Relaxed structures from a DFT study of these cases:
- Al on Zn's site with added H near the interface of amorphous Al2O3 on amorphous InGaZn4O7
- Al on Zn's site near the interface of amorphous Al2O3 on amorphous InGaZn4O7

They can include metastable forms and reference structures, such as a clean host or a free molecule. Learned potentials proposed many of the starting structures, and made any amorphous part.

A periodic cell (Al52Ga11HIn11O155Zn44, net moment 1 μB), relaxed in r2SCAN:
274
Lattice="11 0 0 0 11 0 0 0 25.5228" pbc="T T T"
Zn 3.528 4.397 0.05
Zn 0.523 1.319 0.065
O 5.452 3.849 0.137
O 8.571 7.796 0.217
Al 10.677 4.611 0.281
Zn 2.261 6.952 0.346
Zn 5.09 8.644 0.407
Ga 6.637 0.519 0.483
Zn 10.528 7.92 0.476
O 7.001 9.749 0.622
In 7.575 5.872 0.678
O 3.197 8.839 0.775
Zn 8.611 2.344 1.363
O 2.981 5.61 1.457
O 6.013 7.255 1.503
O 10.409 1.539 1.694
O 3.961 1.806 1.66
O 7.713 4.013 1.966
O 10.851 4.501 2.047
O 6.873 1.382 2.091
O 0.844 7.62 2.124
In 5.661 3.19 2.228
In 7.755 8.519 2.202
Zn 4.478 6.476 2.423
Zn 1.316 5.714 2.594
O 8.653 6.62 2.603
Zn 2.401 8.866 2.619
Zn 10.697 10.906 2.68
Ga 3.062 0.93 3.02
Zn 0.378 2.781 2.969
O 9.538 9.394 3.035
O 1.657 10.653 2.973
O 4.845 4.82 3.348
In 8.903 4.781 3.584
Zn 10.475 7.702 3.573
Zn 6.179 0.569 3.726
O 2.137 2.39 3.737
O 3.798 7.864 3.656
O 7.028 9.752 3.798
O 4.313 10.814 3.792
O 5.286 2.319 4.262
Zn 5.303 8.872 4.428
O 10.256 3.348 4.452
O 1.831 5.469 4.493
O 10.366 0.284 4.709
In 3.293 3.853 4.667
Ga 8.728 10.252 4.704
Zn 5.88 5.556 4.854
O 0.93 8.401 4.907
Zn 1.103 10.366 4.983
O 9.799 6.391 5.1
Zn 2.592 7.26 5.111
O 7.511 4.473 5.152
O 6.463 7.256 5.488
O 7.848 0.774 5.622
Zn 4.263 0.337 5.699
Zn 9.677 1.835 5.8
In 0.219 4.755 5.827
Ga 8.226 7.177 5.935
In 6.29 2.96 6.002
O 8.983 8.908 5.969
O 4.64 4.527 6.075
O 2.404 0.131 6.212
O 5.257 9.692 6.177
O 1.803 3.514 6.637
H 8.755 4.165 6.606
In 10.831 7.986 6.675
O 9.583 3.739 6.906
O 3.322 7.712 6.857
O 5.372 1.346 7.027
Zn 1.509 1.585 7.046
Zn 6.74 10.778 6.959
Zn 5.36 8.115 7.271
O 0.627 6.158 7.457
Zn 2.755 9.539 7.49
O 10.662 1.415 7.614
O 8.766 6.95 7.75
O 0.831 9.329 7.803
O 6.52 3.952 7.933
Zn 4.82 5.014 7.924
Zn 2.403 6.756 8.255
Ga 2.038 3.815 8.481
O 5.673 6.669 8.516
O 6.778 9.587 8.481
Zn 4.225 1.125 8.577
Zn 9.922 2.912 8.705
Zn 0.052 10.829 8.68
Zn 7.41 5.684 8.795
O 2.565 2.08 8.884
Zn 10.303 5.722 8.948
O 3.881 10.244 8.928
Zn 6.894 2.577 9.104
O 3.242 5.054 9.077
In 8.414 8.529 9.201
O 0.491 4.012 9.467
O 8.802 4.528 9.461
O 9.526 10.173 9.762
O 2.477 7.63 9.931
O 5.629 1.41 9.969
O 8.568 2.071 10.023
Zn 5.727 10.209 10.1
O 10.453 7.146 10.268
O 1.193 10.973 10.295
Zn 5.55 7.262 10.382
O 7.548 7.113 10.455
In 2.866 9.592 10.705
Ga 8.566 0.415 10.845
In 2.147 1.705 10.995
Ga 1.099 7.263 11.061
Ga 8.445 3.726 11.171
Zn 3.475 5.132 11.185
O 6.58 3.855 11.282
O 4.798 8.828 11.251
Zn 0.448 4.416 11.43
O 7.157 10.46 11.406
Ga 5.348 2.438 11.464
O 3.676 3.205 11.55
Zn 10.804 10.017 11.45
O 3.512 0.323 11.827
Zn 8.999 6.955 11.757
O 9.649 4.96 11.903
O 4.959 6.13 11.932
O 1.207 8.814 12.045
O 1.728 5.78 12.073
O 9.791 0.475 12.197
O 0.733 2.672 12.192
O 9.408 8.669 12.662
Zn 6.472 5.295 12.757
O 8.435 2.655 12.87
Zn 4.754 7.834 12.979
Zn 7.743 9.593 13.027
O 5.624 1.622 13.175
Ga 10.183 2.022 13.168
Al 4.11 0.522 13.445
O 7.994 6.233 13.611
Zn 0.023 8.587 13.699
Zn 9.675 5.314 13.843
O 3.029 7.53 13.88
Al 2.018 6.074 14.023
Ga 7.11 2.428 14.127
Zn 4.298 3.264 14.076
O 6.348 8.333 14.105
Zn 1.579 2.681 14.161
O 2.717 4.425 14.244
O 0.23 6.674 14.239
O 3.189 1.652 14.324
O 6.183 4.08 14.321
O 4.234 9.978 14.346
O 0.204 1.25 14.437
O 10.488 3.715 14.408
O 7.213 10.65 14.61
O 1.251 9.625 14.838
Al 2.869 8.914 14.946
Al 7.571 7.318 14.971
Al 5.796 9.768 15.26
Al 0.376 10.995 15.565
O 7.814 1.9 15.76
O 9.049 7.819 15.841
Al 8.142 0.19 15.974
O 4.346 5.697 16.008
O 1.832 6.018 15.996
O 9.719 10.416 15.953
Al 10.749 3.763 16.122
Al 5.895 4.783 16.052
Al 0.197 6.713 16.068
O 4.592 3.251 16.15
Al 2.958 4.44 16.153
O 6.818 6.38 16.233
O 1.485 3.258 16.267
O 5.324 0.165 16.557
O 10.106 5.417 16.587
O 3.195 8.42 16.594
O 6.385 8.912 16.703
O 7.395 4.157 16.973
Al 9.729 8.963 16.97
O 0.903 0.53 17.076
Al 4.828 1.787 17.102
O 0.335 8.2 17.071
O 9.844 2.855 17.256
Al 3.506 6.5 17.404
Al 1.609 1.998 17.542
Al 7.952 2.532 17.533
Al 8.537 5.383 17.532
O 7.74 0.043 17.721
Al 6.417 7.471 17.797
Al 1.928 8.667 17.832
O 3.281 1.542 17.943
O 3.069 4.728 17.936
Al 6.085 10.262 17.983
O 6.157 2.34 18.197
O 5.019 6.569 18.436
O 7.78 6.617 18.567
O 2.414 7.204 18.621
O 9.47 9.439 18.666
O 2.224 10.046 18.844
O 1.085 2.943 18.935
O 8.767 1.918 19.116
Al 10.184 3.084 19.109
O 9.163 4.59 19.087
O 5.985 8.832 19.077
Al 8.937 0.154 19.241
O 5.091 0.144 19.335
Al 3.332 0.354 19.261
Al 2.503 4.191 19.494
Al 5.736 3.101 19.713
O 6.447 4.696 20.041
O 3.937 3.103 20.106
O 1.123 5.312 20.054
Al 8.175 5.638 20.147
Al 5.186 5.936 20.079
O 0.724 8.425 20.144
Al 9.996 8.513 20.062
O 10.672 0.267 20.259
Al 2.015 6.973 20.326
Al 1.179 10.156 20.424
O 9.345 6.996 20.467
O 3.562 5.581 20.631
Al 5.04 8.644 20.565
O 7.751 10.808 20.551
O 2.445 0.429 20.799
Al 6.106 0.348 20.877
O 10.511 3.052 20.946
O 3.309 8.341 20.964
O 5.912 2.079 21.146
O 5.858 7.161 21.191
Al 0.546 4.394 21.411
O 9.504 9.197 21.64
Al 10.733 1.448 21.662
O 5.298 9.978 21.663
Al 4.269 2.634 21.846
O 2.158 3.785 22.03
O 8.33 5.572 22.016
O 1.826 6.657 22.13
Al 9.016 7.313 22.188
Al 8.398 10.495 22.226
O 0.943 10.074 22.367
O 9.222 1.142 22.512
Al 3.276 5.347 22.502
Al 2.344 0.324 22.592
Al 2.971 8.081 22.737
O 3.956 1.158 22.776
O 4.702 4.096 22.804
O 1.054 1.621 22.928
O 10.76 4.863 22.939
O 6.826 0.333 22.969
O 7.632 7.938 23.036
Al 5.97 7.228 23.097
O 4.205 6.841 23.153
Al 8.933 4.606 23.322
O 10.425 7.515 23.269
O 7.531 3.404 23.383
Al 10.606 9.321 23.384
Al 5.067 10.553 23.385
Al 7.876 1.685 23.519
O 3.265 9.84 23.471
Al 0.806 6.386 23.643
Al 1.634 3.281 23.749
O 8.953 9.964 23.899
Al 6.016 4.231 24.008
O 2.269 5.108 24.081
O 5.76 8.876 24.12
O 6.501 5.896 24.247
O 1.935 7.877 24.216
Al 7.704 8.9 24.584
O 2.99 2.748 24.75
O 0.357 3.18 25.036
Al 2.117 9.566 25
O 5.047 0.407 25.06
O 9.063 4.79 25.09
O 0.29 9.548 25.095
O 7.997 1.49 25.239
O 2.169 0.324 25.421
O 0.348 6.185 25.409
Al 3.612 1.349 25.517

A periodic cell (Al52Ga11HIn11O155Zn44, net moment 1 μB), relaxed in r2SCAN:
274
Lattice="11 0 0 0 11 0 0 0 25.5228" pbc="T T T"
Al 3.602 1.333 0.043
Zn 3.552 4.376 0.042
Zn 0.536 1.309 0.212
O 5.496 3.871 0.159
O 8.55 7.749 0.167
Al 10.653 4.562 0.329
Zn 2.231 6.956 0.373
Zn 10.495 7.885 0.427
Zn 5.063 8.618 0.373
Ga 6.616 0.471 0.509
O 6.985 9.705 0.592
In 7.514 5.789 0.657
O 3.183 8.832 0.779
Zn 8.615 2.235 1.421
O 2.967 5.579 1.43
O 5.961 7.193 1.409
O 3.955 1.832 1.701
O 10.417 1.498 1.845
O 7.735 3.893 2.018
O 6.861 1.312 2.127
O 10.83 4.441 2.12
O 0.874 7.585 2.076
In 7.736 8.424 2.133
In 5.684 3.138 2.28
Zn 4.45 6.47 2.374
O 8.53 6.509 2.502
Zn 1.339 5.664 2.574
Zn 2.382 8.873 2.627
Zn 10.718 10.857 2.849
O 9.548 9.299 3.027
Ga 3.074 0.913 3.066
O 1.685 10.648 3.064
Zn 0.341 2.74 3.163
O 4.827 4.801 3.307
In 8.96 4.742 3.539
Zn 10.584 7.691 3.557
O 3.8 7.87 3.617
O 6.994 9.538 3.717
Zn 6.381 0.539 3.846
O 2.163 2.395 3.796
O 4.444 10.912 3.787
O 5.432 2.408 4.45
O 1.929 5.46 4.445
Zn 5.229 8.97 4.441
O 10.214 3.336 4.7
In 3.385 3.829 4.696
Ga 8.69 9.956 4.694
Zn 5.713 5.731 4.775
O 10.319 0.11 4.852
O 9.934 6.304 4.881
O 0.985 8.397 4.869
O 7.526 4.939 5.115
Zn 2.638 7.263 5.088
Zn 1.139 10.371 5.214
O 7.715 0.404 5.409
O 6.358 7.368 5.496
Zn 4.437 0.671 5.632
Ga 8.144 6.817 5.681
In 0.341 4.854 5.752
Zn 9.48 1.605 5.908
O 8.926 8.575 5.963
O 2.578 0.356 6.126
O 4.666 4.655 6.086
In 6.474 3.258 6.164
O 5.044 9.776 6.237
In 10.856 8.075 6.637
O 1.86 3.637 6.657
O 3.323 7.709 6.83
Zn 6.676 10.757 6.944
Zn 1.568 1.697 6.965
O 5.529 1.458 7.114
O 8.28 2.586 7.127
H 8.617 5.241 7.242
Zn 5.46 8.116 7.218
Zn 3.051 9.663 7.292
O 0.535 6.241 7.446
O 8.568 6.197 7.425
O 0.948 9.618 7.426
O 10.772 1.54 7.591
Zn 4.678 5.125 7.958
O 6.24 4.03 8.235
Zn 2.371 6.848 8.231
O 6.781 9.551 8.444
Ga 1.999 3.867 8.519
Zn 4.274 1.243 8.571
Zn 9.753 2.909 8.555
O 5.573 6.758 8.569
Zn 0.17 10.906 8.621
Zn 7.019 2.332 8.742
O 2.622 2.173 8.917
O 3.898 10.355 8.934
Zn 7.222 5.606 8.987
Zn 10.303 5.732 9.012
O 3.124 5.166 9.14
O 0.429 4.036 9.441
O 8.819 4.512 9.407
In 8.277 8.767 9.644
O 9.646 10.293 9.728
O 2.365 7.764 9.874
O 5.743 1.395 9.972
O 8.574 2.091 10.077
Zn 5.67 10.289 10.053
O 10.399 7.215 10.247
O 1.224 0.047 10.283
Zn 5.457 7.308 10.392
O 7.518 7.051 10.474
In 2.865 9.653 10.671
Ga 8.631 0.467 10.866
In 2.205 1.766 11.002
Ga 8.445 3.718 11.129
Ga 1.057 7.319 11.056
Zn 3.457 5.16 11.203
O 7.348 10.194 11.196
O 6.62 3.963 11.342
O 4.793 8.896 11.262
Ga 5.45 2.518 11.388
Zn 0.447 4.417 11.408
Zn 10.883 10.138 11.464
O 3.755 3.245 11.579
O 3.522 0.346 11.815
Zn 8.999 6.901 11.79
O 9.646 4.96 11.885
O 1.696 5.823 12.048
O 4.923 6.179 11.955
O 1.195 8.861 12.052
O 0.742 2.681 12.19
O 9.753 0.451 12.298
O 9.391 8.638 12.64
Zn 6.455 5.344 12.773
O 8.447 2.669 12.873
Zn 4.726 7.879 12.991
Zn 7.764 9.586 13.043
O 5.687 1.611 13.098
Ga 10.189 2.055 13.197
Al 4.16 0.549 13.413
O 7.993 6.236 13.629
Zn 0.003 8.595 13.685
Zn 9.662 5.299 13.843
O 3.002 7.551 13.879
Zn 4.299 3.317 13.999
Al 1.996 6.092 14.024
Ga 7.106 2.449 14.11
O 6.342 8.336 14.1
Zn 1.607 2.67 14.165
O 2.697 4.441 14.223
O 0.208 6.681 14.234
O 3.246 1.686 14.292
O 6.164 4.09 14.317
O 4.229 9.993 14.328
O 0.236 1.256 14.433
O 10.481 3.714 14.412
O 7.203 10.648 14.586
O 1.228 9.63 14.836
Al 2.852 8.937 14.944
Al 7.557 7.322 14.983
Al 5.783 9.769 15.256
Al 0.361 10.998 15.566
O 7.797 1.9 15.749
O 9.037 7.822 15.844
O 9.701 10.421 15.941
Al 8.121 0.191 15.965
O 4.328 5.703 15.998
O 1.812 6.018 15.989
O 4.579 3.261 16.141
Al 10.749 3.767 16.127
Al 2.955 4.436 16.14
Al 5.875 4.78 16.052
Al 0.178 6.72 16.063
O 6.795 6.379 16.232
O 1.484 3.251 16.255
O 5.323 0.166 16.543
O 10.095 5.417 16.585
O 3.179 8.431 16.59
O 6.376 8.909 16.696
O 7.386 4.156 16.964
Al 9.717 8.97 16.969
O 0.885 0.526 17.079
Al 4.819 1.792 17.084
O 0.321 8.203 17.069
O 9.837 2.853 17.25
Al 3.491 6.492 17.402
Al 1.601 1.992 17.535
Al 7.941 2.53 17.525
Al 8.529 5.373 17.535
O 7.729 0.035 17.713
Al 6.402 7.463 17.796
Al 1.915 8.66 17.833
O 3.273 1.53 17.925
O 3.051 4.725 17.926
Al 6.073 10.258 17.979
O 6.146 2.337 18.187
O 5.005 6.555 18.43
O 7.765 6.604 18.565
O 2.402 7.196 18.621
O 9.456 9.432 18.666
O 2.214 10.039 18.843
O 1.076 2.938 18.924
O 8.755 1.91 19.106
Al 10.176 3.072 19.108
O 9.154 4.577 19.085
O 5.959 8.823 19.069
Al 8.926 0.147 19.242
O 5.081 0.141 19.326
Al 3.321 0.351 19.254
Al 2.493 4.183 19.485
Al 5.722 3.087 19.71
O 6.435 4.683 20.041
O 3.922 3.09 20.092
O 1.112 5.292 20.064
Al 8.164 5.62 20.149
Al 5.171 5.921 20.073
O 0.71 8.411 20.136
Al 9.982 8.501 20.06
O 10.657 0.255 20.256
Al 2.001 6.957 20.33
Al 1.166 10.144 20.419
O 9.324 6.987 20.464
O 7.737 10.795 20.549
O 3.549 5.566 20.628
Al 5.018 8.634 20.563
O 2.43 0.426 20.79
Al 6.091 0.339 20.877
O 10.508 3.028 20.943
O 3.288 8.326 20.973
O 5.89 2.066 21.142
O 5.837 7.149 21.18
Al 0.549 4.36 21.423
O 9.504 9.182 21.641
Al 10.723 1.426 21.67
O 5.273 9.973 21.656
Al 4.237 2.62 21.839
O 2.165 3.751 22.038
O 8.349 5.537 22.016
O 1.811 6.63 22.137
Al 9.011 7.285 22.189
Al 8.385 10.473 22.224
O 0.931 10.062 22.355
O 9.213 1.119 22.519
Al 3.264 5.323 22.507
Al 2.331 0.311 22.583
Al 2.953 8.059 22.749
O 3.945 1.137 22.768
O 4.691 4.072 22.804
O 1.048 1.607 22.932
O 6.812 0.315 22.975
O 10.764 4.806 22.962
O 7.614 7.927 23.003
Al 5.955 7.208 23.079
O 4.191 6.818 23.153
Al 8.929 4.569 23.334
O 10.419 7.485 23.274
O 7.529 3.364 23.39
Al 10.595 9.302 23.373
Al 5.047 10.548 23.384
Al 7.876 1.646 23.548
O 3.235 9.834 23.485
Al 0.8 6.345 23.661
Al 1.624 3.248 23.774
O 8.94 9.94 23.892
Al 6.015 4.2 23.994
O 2.258 5.074 24.085
O 5.737 8.86 24.09
O 6.511 5.864 24.195
O 1.92 7.85 24.228
Al 7.685 8.874 24.56
O 3.002 2.721 24.759
Al 2.099 9.556 25.012
O 5.027 0.394 25.076
O 0.369 3.136 25.102
O 9.048 4.729 25.11
O 0.276 9.527 25.083
O 7.988 1.444 25.271
O 0.324 6.13 25.427
O 2.158 0.306 25.503

A periodic cell (Al52Ga11HIn11O155Zn44, charge -1), relaxed in r2SCAN:
274
Lattice="11 0 0 0 11 0 0 0 25.5228" pbc="T T T"
Al 3.584 1.33 0.026
Zn 3.523 4.377 0.051
Zn 0.52 1.312 0.216
O 5.474 3.88 0.16
O 8.526 7.731 0.152
Al 10.633 4.562 0.331
Zn 2.187 6.966 0.385
Zn 5.032 8.605 0.366
Ga 6.596 0.459 0.504
Zn 10.464 7.884 0.496
O 6.963 9.694 0.575
In 7.486 5.767 0.658
O 3.148 8.827 0.782
Zn 8.59 2.231 1.413
O 2.921 5.581 1.424
O 5.917 7.172 1.398
O 3.925 1.825 1.683
O 10.391 1.496 1.835
O 7.708 3.877 2.009
O 6.83 1.313 2.113
O 10.801 4.431 2.117
O 0.805 7.58 2.123
In 7.705 8.394 2.115
In 5.647 3.131 2.29
Zn 4.4 6.469 2.38
O 8.505 6.487 2.474
Zn 1.295 5.673 2.585
Zn 2.328 8.865 2.642
Zn 10.698 10.84 2.837
O 9.516 9.295 2.954
O 1.648 10.647 3.022
Ga 3.034 0.907 3.054
Zn 0.315 2.73 3.159
O 4.765 4.787 3.288
In 8.931 4.729 3.543
O 3.733 7.857 3.62
O 6.931 9.536 3.647
Zn 10.507 7.7 3.665
O 4.406 10.895 3.742
Zn 6.327 0.515 3.811
O 2.143 2.409 3.752
O 5.359 2.405 4.436
O 1.912 5.451 4.43
Zn 5.193 8.944 4.422
Ga 8.626 9.939 4.625
O 10.203 3.309 4.697
In 3.35 3.813 4.718
O 10.267 0.096 4.818
Zn 5.651 5.726 4.753
O 9.881 6.194 4.898
O 0.907 8.37 4.938
O 7.431 4.877 5.026
Zn 2.57 7.266 5.121
O 7.664 0.393 5.347
Zn 1.053 10.351 5.301
O 6.298 7.362 5.442
Zn 4.414 0.691 5.59
In 0.332 4.838 5.74
O 8.915 8.493 5.731
Ga 8.076 6.747 5.767
Zn 9.464 1.582 5.897
O 2.561 0.399 6.053
O 4.631 4.662 6.091
In 6.462 3.267 6.153
O 5.013 9.793 6.192
O 1.864 3.613 6.615
O 3.326 7.735 6.829
In 10.78 8.101 6.773
Zn 6.631 10.798 6.904
Zn 1.574 1.684 6.995
O 5.486 1.485 7.078
O 8.245 2.522 7.106
H 8.135 6.151 7.231
Zn 5.421 8.128 7.185
Zn 3.042 9.701 7.264
O 0.672 6.169 7.36
O 0.956 9.719 7.356
O 10.756 1.568 7.553
Zn 4.697 5.135 7.977
O 6.25 4.034 8.208
Zn 2.383 6.851 8.234
O 9.62 7.644 8.373
O 6.726 9.627 8.411
Zn 9.752 2.986 8.502
Ga 1.971 3.908 8.485
O 5.631 6.777 8.543
Zn 4.262 1.278 8.565
Zn 0.141 10.937 8.615
Zn 7.016 2.329 8.722
Zn 7.314 5.667 8.784
O 2.61 2.208 8.894
O 3.904 10.391 8.889
Zn 10.306 5.911 8.975
O 3.136 5.165 9.141
O 8.83 4.603 9.325
O 0.397 4.021 9.38
In 8.31 8.781 9.425
O 9.644 10.351 9.733
O 5.737 1.404 9.947
O 2.426 7.814 9.853
O 8.581 2.122 10.03
Zn 5.712 10.309 10.052
O 1.233 0.072 10.252
Zn 5.582 7.333 10.396
O 7.582 7.111 10.461
In 2.897 9.721 10.628
O 10.767 6.638 10.72
Ga 8.663 0.507 10.878
In 2.143 1.821 10.987
Ga 8.394 3.722 11.042
Zn 3.566 5.118 11.214
Ga 1.353 7.291 11.218
O 4.813 8.917 11.235
O 7.349 10.28 11.218
O 6.588 3.934 11.342
Zn 0.354 4.613 11.333
Ga 5.442 2.477 11.395
Zn 10.89 10.084 11.416
O 3.76 3.218 11.582
Zn 9.055 6.903 11.743
O 3.499 0.403 11.802
O 5.001 6.199 11.944
O 9.508 4.827 11.958
O 1.295 8.913 12.072
O 9.87 0.492 12.239
O 0.741 2.824 12.17
O 1.917 5.77 12.163
O 9.454 8.667 12.601
O 8.405 2.543 12.85
Zn 6.521 5.337 12.764
Zn 4.748 7.897 12.957
Zn 7.791 9.586 12.999
O 5.651 1.614 13.128
Ga 10.2 2.106 13.154
Al 4.122 0.562 13.41
O 8.012 6.283 13.639
Zn 0.046 8.59 13.666
Zn 9.658 5.323 13.847
O 3.058 7.559 13.911
Zn 4.327 3.284 14.015
Al 2.085 6.075 14.044
Ga 7.115 2.419 14.115
Zn 1.609 2.716 14.122
O 6.351 8.357 14.088
O 0.271 6.675 14.248
O 3.219 1.679 14.325
O 6.194 4.083 14.323
O 2.748 4.418 14.294
O 4.236 10.012 14.32
O 0.244 1.305 14.414
O 10.449 3.73 14.428
O 7.234 10.646 14.584
O 1.245 9.646 14.833
Al 2.871 8.959 14.946
Al 7.556 7.351 14.985
Al 5.797 9.782 15.232
Al 0.381 0.034 15.532
O 7.784 1.896 15.78
O 9.019 7.865 15.852
O 9.729 10.451 15.944
Al 8.137 0.192 15.967
Al 5.902 4.778 16.044
O 4.359 5.692 16.024
O 1.876 6.037 16.034
Al 10.751 3.772 16.129
Al 0.235 6.713 16.071
O 4.602 3.25 16.155
Al 2.995 4.405 16.168
O 6.823 6.38 16.237
O 1.482 3.27 16.277
O 5.33 0.169 16.539
O 10.119 5.438 16.601
O 3.189 8.458 16.597
O 6.335 8.898 16.685
O 7.394 4.162 16.977
Al 9.742 8.991 16.957
O 0.906 0.532 17.06
Al 4.829 1.783 17.093
O 0.336 8.207 17.062
O 9.841 2.863 17.257
Al 3.473 6.488 17.392
Al 1.605 1.999 17.534
Al 7.946 2.541 17.528
Al 8.533 5.394 17.528
O 7.731 10.997 17.712
Al 6.393 7.46 17.79
Al 1.923 8.674 17.825
O 3.277 1.535 17.934
O 3.072 4.71 17.952
Al 6.066 10.245 17.964
O 6.154 2.329 18.202
O 4.988 6.574 18.438
O 7.751 6.603 18.575
O 2.392 7.202 18.619
O 9.478 9.431 18.664
O 1.077 2.924 18.942
O 2.199 10.044 18.853
O 8.759 1.897 19.098
Al 10.174 3.071 19.106
O 9.146 4.576 19.085
O 5.97 8.824 19.073
Al 8.919 0.134 19.234
O 5.07 0.132 19.319
Al 3.31 0.354 19.26
Al 2.487 4.174 19.502
Al 5.715 3.08 19.716
O 6.42 4.677 20.043
O 3.915 3.074 20.109
O 1.098 5.292 20.058
Al 8.153 5.616 20.143
Al 5.156 5.917 20.066
Al 9.98 8.492 20.059
O 0.706 8.408 20.156
O 10.652 0.254 20.265
Al 1.989 6.957 20.326
Al 1.156 10.143 20.43
O 9.324 6.976 20.462
O 7.734 10.792 20.548
O 3.537 5.554 20.63
Al 5.012 8.626 20.554
O 2.425 0.415 20.804
Al 6.084 0.325 20.862
O 10.489 3.031 20.944
O 3.283 8.316 20.973
O 5.888 2.052 21.146
O 5.823 7.14 21.178
Al 0.527 4.369 21.42
O 9.489 9.174 21.636
O 5.263 9.966 21.649
Al 10.709 1.429 21.67
Al 4.241 2.603 21.846
O 2.139 3.757 22.032
O 8.329 5.536 22.012
O 1.797 6.625 22.135
Al 8.997 7.285 22.183
Al 8.378 10.467 22.222
O 0.914 10.06 22.374
O 9.199 1.117 22.52
Al 3.243 5.315 22.505
Al 2.314 0.307 22.597
Al 2.942 8.049 22.747
O 3.934 1.129 22.777
O 4.674 4.062 22.805
O 1.033 1.611 22.928
O 6.802 0.3 22.977
O 10.741 4.807 22.962
O 7.596 7.927 22.992
Al 5.94 7.2 23.073
O 4.176 6.804 23.152
Al 8.906 4.57 23.333
O 10.403 7.479 23.267
O 7.507 3.358 23.388
Al 10.582 9.289 23.39
Al 5.035 10.535 23.379
Al 7.857 1.64 23.545
O 3.225 9.821 23.48
Al 0.781 6.345 23.663
Al 1.606 3.252 23.77
O 8.93 9.931 23.891
Al 5.994 4.196 23.995
O 2.234 5.073 24.083
O 5.714 8.845 24.084
O 6.503 5.856 24.185
O 1.904 7.845 24.222
Al 7.669 8.865 24.554
O 2.989 2.725 24.749
Al 2.077 9.549 25.008
O 5.009 0.384 25.07
O 0.355 3.138 25.102
O 9.029 4.717 25.108
O 0.257 9.507 25.102
O 7.968 1.433 25.265
O 0.298 6.134 25.431
O 2.135 0.309 25.458
